Relaxed crystal structures

BiCoTe (P213), relaxed in r2SCAN+rVV10:
{"group": "P2_13", "cell": {"a": 6.349}, "sites": [["Co", "4a", 0.9913, 0.9913, 0.9913], ["Bi", "4a", 0.6355, 0.6355, 0.6355], ["Te", "4a", 0.3697, 0.3697, 0.3697]]}

Bi4CoRh3Te4 (R3), relaxed in r2SCAN+rVV10:
{"group": "R3", "cell": {"a": 9.169, "c": 11.276}, "sites": [["Co", "3a", 0, 0, 0.992], ["Rh", "9b", 0.1715, 0.8421, 0.3354], ["Bi", "3a", 0, 0, 0.6305], ["Bi", "9b", 0.7495, 0.9903, 0.1204], ["Te", "3a", 0, 0, 0.3729], ["Te", "9b", 0.2455, 0.0029, 0.8779]]}

BiRhTe (Pbca), relaxed in r2SCAN+rVV10:
{"group": "Pbca", "cell": {"a": 6.54, "b": 6.663, "c": 13.065}, "sites": [["Rh", "8c", 0.0038, 0.1638, 0.3747], ["Bi", "8c", 0.1301, 0.0339, 0.1859], ["Te", "8c", 0.8664, 0.3057, 0.0665]]}

Bi2Nb3Te5 (I-43m), relaxed in rev-vdW-DF2:
{"group": "I-43m", "cell": {"a": 9.976}, "sites": [["Nb", "12e", 0.3461, 0, 0], ["Te", "12d", 0.25, 0.5, 0], ["Bi", "8c", 0.1722, 0.1722, 0.1722], ["Te", "8c", 0.8439, 0.8439, 0.8439]]}

BiRuTe (P21/c), relaxed in rev-vdW-DF2:
{"group": "P2_1/c", "cell": {"a": 6.823, "b": 6.692, "c": 6.855, "beta": 114.75}, "sites": [["Ru", "4e", 0.2867, 1.0064, 0.2975], ["Te", "4e", 0.3491, 0.3632, 0.1772], ["Bi", "4e", 0.14, 0.6443, 0.3796]]}

BiNb3SbTe5 (Fmm2), relaxed in r2SCAN+rVV10:
{"group": "Fmm2", "cell": {"a": 13.994, "b": 14.022, "c": 9.907}, "sites": [["Nb", "16e", 0.171, 0.1735, 0], ["Nb", "4a", 0, 0, 0.3499], ["Nb", "4a", 0, 0, 0.6608], ["Te", "16e", 0.3747, 0.1247, 0.0026], ["Te", "8b", 0.25, 0.25, 0.2505], ["Bi", "8d", 0.1694, 0, 0.1718], ["Sb", "8c", 0, 0.1688, 0.8334], ["Te", "8d", 0.1577, 0, 0.8448], ["Te", "8c", 0, 0.1618, 0.1642]]}

Bi2Nb3Te5 (R3m), relaxed in r2SCAN+rVV10:
{"group": "R3m", "cell": {"a": 14.087, "c": 8.635}, "sites": [["Nb", "9b", 0.1121, 0.8879, 0.2307], ["Nb", "9b", 0.8818, 0.1182, 0.7687], ["Te", "18c", -0.0025, 0.7485, 0.4998], ["Bi", "9b", 0.1117, 0.8883, 0.8853], ["Te", "9b", 0.893, 0.107, 0.1029], ["Te", "3a", 0, 0, 0.3402], ["Bi", "3a", 0, 0, 0.6823]]}

Bi2Nb3Te5 (P1), relaxed in r2SCAN+rVV10:
{"group": "P1", "cell": {"a": 6.561, "b": 6.622, "c": 7.736, "alpha": 86.23, "beta": 84.44, "gamma": 62.22}, "sites": [["Bi", "1a", 0, 0, 0], ["Bi", "1a", 0.3949, 0.6178, 0.1668], ["Nb", "1a", 0.2426, 0.37, 0.4366], ["Nb", "1a", 0.7078, 0.5904, 0.4415], ["Nb", "1a", 0.9579, 0.085, 0.4148], ["Te", "1a", 0.0039, 0.4027, 0.1581], ["Te", "1a", 0.3136, 0.9737, 0.6233], ["Te", "1a", 0.606, 0.3171, 0.669], ["Te", "1a", 0.6255, 0.0048, 0.2398], ["Te", "1a", 0.9495, 0.6962, 0.6606]]}
